Relaxed structures from a DFT study of W in place of Hf at the 180° domain wall on (010) in polar orthorhombic (Pca21) HfO2

They can include metastable forms and reference structures, such as a clean host or a free molecule. Learned potentials proposed many of the starting structures, and made any amorphous part.

The defect with the wall at one place (Hf111O224W, charge +2), relaxed in r2SCAN+rVV10:
336
Lattice="10.0866 5.2312 0 0 10.4624 0 0.0001 0.0002 35.0619" pbc="T T T"
O 1.257 1.251 0.228
O 1.257 6.482 0.228
O 6.301 6.482 0.228
O 3.779 6.599 0.229
O 8.822 6.599 0.229
O 6.301 11.713 0.228
O 3.779 11.83 0.229
O 8.822 11.83 0.228
Hf 0.033 2.797 1.156
Hf 5.076 2.797 1.156
Hf 2.554 5.051 1.155
Hf 7.598 5.052 1.155
Hf 0.033 8.028 1.156
Hf 5.076 8.028 1.156
Hf 2.554 10.283 1.155
Hf 7.598 10.283 1.155
O 1.905 3.282 2.113
O 4.426 4.566 2.113
O 1.905 8.513 2.113
O 6.948 8.513 2.112
O 4.426 9.796 2.113
O 9.469 9.797 2.113
O 6.948 13.744 2.112
O 9.469 15.028 2.113
O 1.913 5.897 2.89
O 6.957 5.897 2.889
O 4.435 7.18 2.89
O 9.479 7.18 2.89
O 1.914 11.129 2.89
O 6.957 11.129 2.889
O 4.436 12.411 2.89
O 9.479 12.411 2.89
Hf 0.05 0.176 3.839
Hf 2.571 2.438 3.839
Hf 0.049 5.407 3.84
Hf 5.092 5.407 3.839
Hf 2.571 7.669 3.839
Hf 7.614 7.669 3.839
Hf 5.093 10.638 3.839
Hf 7.614 12.9 3.839
O 3.825 3.855 4.795
O 1.303 3.989 4.795
O 6.346 3.988 4.794
O 3.825 9.086 4.796
O 8.869 9.087 4.794
O 1.303 9.22 4.796
O 6.346 9.22 4.794
O 8.869 14.318 4.794
O 1.31 1.374 5.225
O 3.831 6.469 5.224
O 8.874 6.469 5.224
O 1.31 6.606 5.226
O 6.352 6.606 5.223
O 3.831 11.7 5.225
O 8.874 11.7 5.224
O 6.352 11.836 5.224
Hf 0.048 2.789 6.159
Hf 5.09 2.788 6.159
Hf 2.569 5.053 6.159
Hf 7.612 5.053 6.157
Hf 0.047 8.02 6.159
Hf 5.091 8.02 6.158
Hf 2.569 10.285 6.159
Hf 7.612 10.285 6.157
O 1.91 3.283 7.131
O 4.431 4.558 7.129
O 1.906 8.517 7.133
O 6.953 8.514 7.127
O 4.43 9.789 7.13
O 9.473 9.789 7.131
O 6.953 13.745 7.128
O 9.472 15.019 7.131
O 1.909 5.89 7.909
O 6.951 5.891 7.903
O 4.428 7.182 7.905
O 9.476 7.18 7.906
O 1.908 11.121 7.909
O 6.952 11.122 7.905
O 4.429 12.412 7.907
O 9.476 12.412 7.907
Hf 0.035 0.177 8.843
Hf 2.555 2.429 8.844
Hf 0.036 5.407 8.843
Hf 5.078 5.409 8.84
Hf 2.554 7.663 8.844
Hf 7.601 7.662 8.839
Hf 5.077 10.64 8.843
Hf 7.601 12.893 8.841
O 1.26 3.86 9.791
O 6.305 3.864 9.786
O 3.781 3.975 9.79
O 1.258 9.097 9.801
O 6.304 9.093 9.785
O 3.78 9.206 9.791
O 8.828 9.202 9.791
O 8.827 14.439 9.793
O 3.81 6.471 10.242
O 8.854 6.472 10.243
O 1.288 6.598 10.25
O 6.332 6.597 10.239
O 3.81 11.703 10.247
O 8.855 11.702 10.244
O 6.333 11.829 10.242
O 1.288 1.362 10.254
Hf 5.029 2.791 11.139
Hf 2.508 5.048 11.144
Hf 7.548 5.05 11.144
Hf 5.027 8.018 11.141
Hf 7.551 10.275 11.14
Hf 10.07 13.252 11.15
Hf 10.072 8.017 11.15
Hf 2.509 10.275 11.152
O 3.16 3.287 12.138
O 0.64 4.553 12.128
O 5.681 4.554 12.128
O 3.162 8.511 12.139
O 8.207 8.513 12.135
O 5.682 9.784 12.123
O 8.2 13.745 12.126
O 0.656 9.77 12.169
O 0.611 1.942 12.919
O 3.122 5.903 12.9
O 8.191 5.889 12.899
O 0.598 7.183 12.917
O 5.662 7.17 12.888
O 3.13 11.126 12.906
O 8.17 11.117 12.898
O 5.652 12.408 12.895
Hf 2.469 2.441 13.829
Hf 4.981 5.403 13.823
Hf 10.031 5.402 13.848
Hf 2.452 7.671 13.838
Hf 7.507 7.657 13.826
Hf 4.999 10.627 13.817
Hf 10.03 10.618 13.822
Hf 7.504 12.897 13.817
O 1.211 3.835 14.818
O 6.265 3.845 14.813
O 3.738 3.995 14.819
O 6.254 9.059 14.813
O 3.739 9.229 14.801
O 8.781 9.217 14.824
O 8.778 14.458 14.82
O 1.205 9.072 14.93
O 1.187 6.428 15.228
O 6.239 6.439 15.217
O 3.712 6.624 15.222
O 8.758 6.608 15.241
O 6.245 11.68 15.22
O 3.728 11.84 15.227
O 8.761 11.839 15.216
O 1.193 1.213 15.284
Hf 2.531 10.309 16.14
Hf 5 2.783 16.156
Hf 7.509 5.05 16.159
Hf 2.471 5.056 16.166
Hf 4.994 7.997 16.165
Hf 10.019 8.021 16.158
Hf 7.494 10.276 16.164
Hf 9.992 13.182 16.156
O 8.189 13.753 17.149
O 3.155 3.293 17.161
O 0.659 4.494 17.203
O 5.706 4.519 17.177
O 8.199 8.518 17.165
O 3.15 8.557 17.168
O 5.666 9.758 17.163
O 0.547 9.835 17.344
O 3.181 5.932 17.867
O 8.341 5.868 17.919
O 5.744 7.123 17.851
O 0.646 7.166 17.861
O 8.208 11.144 17.857
O 3.129 11.159 17.876
O 5.663 12.368 17.871
O 0.531 1.865 17.953
Hf 7.463 12.891 18.819
Hf 2.472 2.464 18.853
Hf 5.001 5.399 18.864
W 10.039 5.414 18.873
Hf 2.472 7.665 18.851
Hf 7.511 7.709 18.871
Hf 4.952 10.615 18.855
Hf 10.02 10.642 18.863
O 6.278 3.834 19.83
O 3.729 4.005 19.808
O 1.149 9.119 19.751
O 6.231 9.06 19.816
O 3.697 9.234 19.83
O 8.75 9.283 19.833
O 8.835 14.61 19.767
O 1.195 3.797 19.85
O 1.143 1.102 20.124
O 1.206 6.463 20.22
O 6.273 6.462 20.218
O 3.74 6.618 20.22
O 8.819 6.637 20.177
O 6.214 11.672 20.208
O 3.675 11.868 20.234
O 8.753 11.922 20.189
Hf 4.989 2.786 21.202
Hf 2.475 5.062 21.208
Hf 7.5 5.086 21.223
Hf 4.989 8.012 21.207
Hf 10.001 8.06 21.241
Hf 2.477 10.279 21.236
Hf 7.483 10.323 21.206
Hf 10.036 13.248 21.217
O 8.209 13.781 22.126
O 3.177 3.318 22.175
O 0.638 4.561 22.176
O 5.69 4.551 22.166
O 3.146 8.531 22.162
O 8.195 8.546 22.163
O 0.649 9.769 22.16
O 5.673 9.775 22.168
O 0.697 1.904 22.837
O 3.174 5.933 22.885
O 8.242 5.952 22.869
O 0.649 7.165 22.884
O 5.703 7.152 22.883
O 3.189 11.16 22.889
O 8.226 11.174 22.87
O 5.709 12.385 22.874
Hf 2.494 2.456 23.896
Hf 5 5.404 23.895
Hf 10.056 5.405 23.892
Hf 2.483 7.68 23.903
Hf 7.518 7.688 23.904
Hf 5.009 10.638 23.899
Hf 10.046 10.642 23.903
Hf 7.528 12.92 23.881
O 1.21 3.841 24.826
O 6.256 3.847 24.826
O 3.734 4.012 24.836
O 1.211 9.078 24.83
O 6.253 9.079 24.834
O 3.733 9.242 24.828
O 8.773 9.248 24.827
O 8.776 14.478 24.815
O 1.229 1.236 25.226
O 1.229 6.466 25.238
O 6.273 6.466 25.237
O 3.751 6.622 25.241
O 8.797 6.626 25.229
O 6.278 11.704 25.232
O 3.754 11.855 25.241
O 8.791 11.862 25.231
Hf 5.007 2.795 26.226
Hf 2.481 5.063 26.229
Hf 7.526 5.065 26.222
Hf 5 8.025 26.229
Hf 10.045 8.025 26.226
Hf 2.481 10.298 26.225
Hf 7.523 10.3 26.227
Hf 10.044 13.257 26.226
O 3.168 3.303 27.181
O 0.642 4.556 27.176
O 5.691 4.557 27.178
O 3.164 8.536 27.178
O 8.208 8.535 27.176
O 0.642 9.789 27.175
O 5.686 9.79 27.178
O 8.209 13.767 27.174
O 0.661 1.931 27.906
O 3.179 5.926 27.91
O 8.225 5.929 27.905
O 0.658 7.164 27.908
O 5.7 7.164 27.911
O 3.179 11.157 27.91
O 8.225 11.16 27.908
O 5.703 12.394 27.909
Hf 2.493 2.449 28.909
Hf 5.014 5.407 28.908
Hf 10.057 5.409 28.907
Hf 2.493 7.681 28.909
Hf 7.535 7.681 28.907
Hf 5.014 10.639 28.909
Hf 10.058 10.64 28.908
Hf 7.536 12.913 28.907
O 1.226 3.852 29.843
O 6.269 3.852 29.844
O 3.748 4.004 29.845
O 1.225 9.084 29.843
O 6.269 9.084 29.843
O 3.747 9.235 29.844
O 8.791 9.236 29.843
O 8.79 14.467 29.842
O 1.234 1.241 30.263
O 1.234 6.473 30.263
O 6.278 6.472 30.263
O 3.756 6.615 30.264
O 8.799 6.615 30.262
O 6.278 11.704 30.263
O 3.756 11.846 30.264
O 8.799 11.847 30.262
Hf 5.009 2.796 31.232
Hf 2.487 5.059 31.231
Hf 7.53 5.06 31.231
Hf 5.009 8.027 31.231
Hf 10.052 8.027 31.231
Hf 2.487 10.29 31.231
Hf 7.53 10.291 31.231
Hf 10.052 13.258 31.231
O 3.147 3.286 32.177
O 0.625 4.568 32.176
O 5.67 4.568 32.177
O 3.147 8.517 32.176
O 8.19 8.517 32.175
O 0.625 9.8 32.176
O 5.669 9.8 32.176
O 8.19 13.748 32.175
O 0.639 1.951 32.95
O 3.161 5.902 32.95
O 8.205 5.903 32.949
O 0.639 7.182 32.949
O 5.682 7.182 32.95
O 3.161 11.133 32.95
O 8.205 11.134 32.949
O 5.682 12.413 32.95
Hf 2.509 2.438 33.914
Hf 5.03 5.414 33.915
Hf 10.074 5.414 33.915
Hf 2.509 7.669 33.914
Hf 7.552 7.669 33.914
Hf 5.03 10.645 33.915
Hf 10.074 10.645 33.914
Hf 7.552 12.9 33.914
O 3.807 3.866 34.836
O 1.285 3.984 34.836
O 6.328 3.984 34.836
O 3.807 9.097 34.836
O 8.85 9.097 34.836
O 1.285 9.216 34.836
O 6.328 9.216 34.836
O 8.85 14.328 34.835

The defect with the wall at one place (Hf111O224W, charge +2), relaxed in r2SCAN+rVV10:
336
Lattice="10.0866 5.2312 0 0 10.4624 0 0.0001 0.0002 35.0619" pbc="T T T"
O 1.254 1.251 0.228
O 1.254 6.482 0.228
O 6.297 6.482 0.228
O 3.775 6.598 0.229
O 8.819 6.598 0.228
O 6.297 11.713 0.228
O 3.775 11.829 0.228
O 8.819 11.83 0.228
Hf 0.029 2.796 1.156
Hf 5.072 2.796 1.156
Hf 2.55 5.052 1.155
Hf 7.593 5.052 1.155
Hf 0.029 8.028 1.156
Hf 5.072 8.027 1.156
Hf 2.55 10.283 1.155
Hf 7.593 10.283 1.155
O 1.898 3.283 2.114
O 4.42 4.564 2.114
O 1.898 8.514 2.115
O 6.942 8.514 2.114
O 4.419 9.795 2.114
O 9.463 9.795 2.115
O 6.942 13.745 2.114
O 9.463 15.026 2.114
O 1.907 5.897 2.889
O 6.951 5.898 2.888
O 4.429 7.179 2.889
O 9.473 7.179 2.889
O 1.907 11.129 2.889
O 6.95 11.129 2.888
O 4.429 12.411 2.888
O 9.473 12.41 2.889
Hf 0.045 0.175 3.839
Hf 2.566 2.438 3.839
Hf 0.044 5.406 3.839
Hf 5.088 5.406 3.839
Hf 2.566 7.67 3.839
Hf 7.609 7.67 3.838
Hf 5.088 10.637 3.839
Hf 7.609 12.901 3.838
O 3.819 3.851 4.8
O 1.298 3.992 4.801
O 6.341 3.992 4.799
O 3.819 9.082 4.801
O 8.863 9.082 4.8
O 1.298 9.223 4.801
O 6.341 9.224 4.799
O 8.863 14.313 4.8
O 1.303 1.38 5.222
O 3.824 6.463 5.221
O 8.868 6.463 5.221
O 1.303 6.612 5.222
O 6.346 6.612 5.22
O 3.824 11.693 5.221
O 8.868 11.694 5.221
O 6.346 11.843 5.22
Hf 0.037 2.785 6.163
Hf 5.081 2.785 6.161
Hf 2.559 5.056 6.162
Hf 7.602 5.056 6.16
Hf 0.037 8.017 6.162
Hf 5.081 8.016 6.161
Hf 2.559 10.288 6.162
Hf 7.602 10.288 6.161
O 4.398 4.542 7.149
O 6.92 8.529 7.149
O 6.92 13.76 7.15
O 1.875 3.299 7.153
O 1.872 8.532 7.155
O 4.395 9.772 7.153
O 9.441 9.773 7.153
O 9.439 15.004 7.154
O 1.884 5.907 7.891
O 6.926 5.907 7.886
O 4.404 7.165 7.888
O 9.451 7.162 7.891
O 1.883 11.137 7.892
O 6.925 11.139 7.888
O 4.403 12.395 7.888
O 9.448 12.394 7.889
Hf 0.042 0.168 8.846
Hf 2.56 2.438 8.845
Hf 0.041 5.401 8.845
Hf 5.083 5.401 8.842
Hf 2.561 7.67 8.845
Hf 7.605 7.669 8.841
Hf 5.081 10.632 8.845
Hf 7.605 12.9 8.843
O 3.813 3.846 9.816
O 1.291 3.991 9.824
O 6.335 3.991 9.815
O 3.809 9.076 9.826
O 8.857 9.076 9.816
O 1.294 9.224 9.833
O 6.333 9.22 9.815
O 8.859 14.309 9.821
O 1.309 1.375 10.249
O 3.828 6.459 10.238
O 8.873 6.461 10.242
O 1.308 6.614 10.245
O 6.35 6.608 10.235
O 3.826 11.692 10.24
O 8.872 11.692 10.241
O 6.348 11.838 10.237
Hf 0.039 2.782 11.169
Hf 5.08 2.785 11.165
Hf 2.563 5.054 11.169
Hf 7.602 5.054 11.164
Hf 0.038 8.018 11.173
Hf 5.083 8.011 11.168
Hf 2.562 10.287 11.178
Hf 7.604 10.281 11.159
O 4.42 4.552 12.149
O 6.941 8.515 12.15
O 4.422 9.785 12.145
O 9.462 9.778 12.148
O 6.939 13.746 12.146
O 1.9 3.281 12.157
O 1.875 8.536 12.191
O 9.454 15.016 12.163
O 1.902 5.891 12.923
O 6.936 5.894 12.913
O 4.405 7.181 12.921
O 9.475 7.175 12.934
O 6.951 11.118 12.918
O 4.421 12.411 12.921
O 9.468 12.41 12.928
O 1.903 11.114 12.955
Hf 0.033 5.397 13.842
Hf 7.59 7.655 13.849
Hf 5.083 10.635 13.841
Hf 7.59 12.895 13.841
Hf 0.03 0.172 13.862
Hf 2.551 2.434 13.86
Hf 5.067 5.411 13.851
Hf 2.544 7.662 13.874
O 1.249 3.857 14.81
O 6.304 3.871 14.805
O 3.777 3.976 14.812
O 6.294 9.083 14.806
O 3.777 9.209 14.796
O 8.821 9.199 14.816
O 8.817 14.436 14.814
O 1.237 9.104 14.927
O 1.287 1.361 15.315
O 3.802 6.474 15.26
O 8.85 6.462 15.267
O 1.276 6.58 15.256
O 6.329 6.589 15.252
O 3.82 11.698 15.253
O 8.852 11.695 15.257
O 6.333 11.831 15.251
Hf 2.555 10.303 16.146
Hf 5.036 2.795 16.159
Hf 2.504 5.046 16.17
Hf 7.545 5.04 16.159
Hf 5.028 8.01 16.167
Hf 10.048 8.031 16.156
Hf 7.529 10.272 16.165
Hf 10.024 13.189 16.159
O 3.154 3.275 17.145
O 3.145 8.534 17.149
O 8.191 8.495 17.143
O 5.664 9.781 17.145
O 8.182 13.732 17.132
O 0.649 4.512 17.183
O 5.703 4.545 17.159
O 0.536 9.846 17.335
O 3.157 5.913 17.896
O 8.326 5.857 17.941
O 5.719 7.145 17.882
O 0.626 7.179 17.887
O 3.119 11.144 17.899
O 8.186 11.123 17.889
O 5.648 12.389 17.898
O 0.519 1.871 17.967
Hf 7.474 12.888 18.827
Hf 2.484 2.458 18.857
Hf 5.008 5.402 18.869
W 10.043 5.419 18.879
Hf 2.479 7.662 18.854
Hf 7.518 7.705 18.874
Hf 4.964 10.62 18.859
Hf 10.028 10.645 18.869
O 1.157 9.132 19.746
O 1.206 3.805 19.843
O 6.287 3.841 19.827
O 3.739 3.998 19.806
O 6.242 9.068 19.814
O 3.708 9.228 19.826
O 8.762 9.27 19.828
O 8.844 14.598 19.767
O 1.152 1.112 20.131
O 1.217 6.471 20.228
O 6.284 6.466 20.225
O 3.75 6.614 20.227
O 8.829 6.628 20.185
O 6.226 11.678 20.218
O 3.687 11.863 20.241
O 8.764 11.912 20.2
Hf 4.998 2.787 21.203
Hf 2.484 5.061 21.208
Hf 7.509 5.083 21.223
Hf 4.998 8.014 21.207
Hf 10.014 8.059 21.239
Hf 2.486 10.278 21.235
Hf 7.494 10.32 21.206
Hf 10.045 13.25 21.218
O 8.213 13.777 22.126
O 3.179 3.316 22.173
O 0.641 4.563 22.171
O 5.694 4.552 22.165
O 3.149 8.528 22.159
O 8.201 8.541 22.16
O 0.654 9.772 22.159
O 5.678 9.777 22.167
O 0.697 1.907 22.842
O 3.174 5.93 22.889
O 8.242 5.948 22.874
O 0.649 7.167 22.889
O 5.703 7.155 22.887
O 3.189 11.158 22.892
O 8.225 11.169 22.876
O 5.709 12.388 22.88
Hf 2.499 2.455 23.897
Hf 5.004 5.405 23.897
Hf 10.06 5.405 23.894
Hf 2.487 7.679 23.904
Hf 7.523 7.687 23.904
Hf 5.014 10.638 23.9
Hf 10.05 10.642 23.903
Hf 7.532 12.919 23.883
O 1.214 3.842 24.825
O 6.261 3.848 24.827
O 3.739 4.011 24.836
O 1.216 9.079 24.83
O 6.258 9.08 24.834
O 3.737 9.24 24.828
O 8.778 9.246 24.827
O 8.781 14.477 24.816
O 1.234 1.236 25.228
O 1.233 6.467 25.239
O 6.278 6.466 25.238
O 3.755 6.621 25.243
O 8.802 6.625 25.23
O 6.283 11.704 25.234
O 3.759 11.854 25.242
O 8.796 11.86 25.233
Hf 5.011 2.795 26.227
Hf 2.485 5.062 26.229
Hf 7.529 5.064 26.223
Hf 5.004 8.025 26.229
Hf 10.049 8.025 26.227
Hf 2.485 10.297 26.226
Hf 7.527 10.299 26.227
Hf 10.048 13.257 26.226
O 3.169 3.302 27.181
O 0.644 4.556 27.176
O 5.692 4.557 27.178
O 3.166 8.534 27.178
O 8.21 8.534 27.176
O 0.644 9.79 27.175
O 5.688 9.79 27.178
O 8.211 13.766 27.174
O 0.661 1.931 27.908
O 3.18 5.926 27.911
O 8.225 5.928 27.907
O 0.659 7.164 27.909
O 5.701 7.164 27.912
O 3.18 11.156 27.911
O 8.226 11.159 27.909
O 5.704 12.394 27.911
Hf 2.494 2.449 28.909
Hf 5.015 5.407 28.909
Hf 10.058 5.408 28.908
Hf 2.493 7.681 28.909
Hf 7.536 7.681 28.907
Hf 5.015 10.639 28.91
Hf 10.059 10.639 28.909
Hf 7.537 12.912 28.908
O 1.226 3.852 29.843
O 6.269 3.852 29.844
O 3.748 4.003 29.845
O 1.226 9.084 29.843
O 6.269 9.084 29.844
O 3.748 9.234 29.844
O 8.791 9.235 29.843
O 8.791 14.466 29.843
O 1.234 1.241 30.264
O 1.235 6.473 30.264
O 6.278 6.472 30.264
O 3.756 6.614 30.264
O 8.799 6.615 30.262
O 6.279 11.704 30.264
O 3.757 11.845 30.265
O 8.8 11.846 30.263
Hf 5.009 2.796 31.232
Hf 2.487 5.059 31.231
Hf 7.53 5.059 31.231
Hf 5.008 8.027 31.232
Hf 10.052 8.027 31.231
Hf 2.486 10.29 31.231
Hf 7.53 10.29 31.231
Hf 10.051 13.258 31.232
O 3.146 3.285 32.176
O 0.624 4.568 32.176
O 5.668 4.568 32.177
O 3.145 8.516 32.176
O 8.189 8.516 32.176
O 0.624 9.799 32.176
O 5.668 9.8 32.176
O 8.189 13.748 32.176
O 0.637 1.95 32.95
O 8.202 5.902 32.95
O 0.637 7.181 32.95
O 8.202 11.133 32.95
O 3.159 5.902 32.95
O 5.68 7.181 32.95
O 3.158 11.133 32.95
O 5.68 12.413 32.95
Hf 2.506 2.438 33.914
Hf 5.028 5.413 33.915
Hf 10.071 5.413 33.915
Hf 2.506 7.669 33.914
Hf 7.549 7.669 33.914
Hf 5.028 10.644 33.915
Hf 10.071 10.645 33.915
Hf 7.549 12.9 33.914
O 3.804 3.866 34.836
O 1.282 3.984 34.837
O 6.325 3.984 34.836
O 3.804 9.097 34.836
O 8.847 9.097 34.836
O 1.282 9.215 34.837
O 6.325 9.215 34.836
O 8.847 14.328 34.836
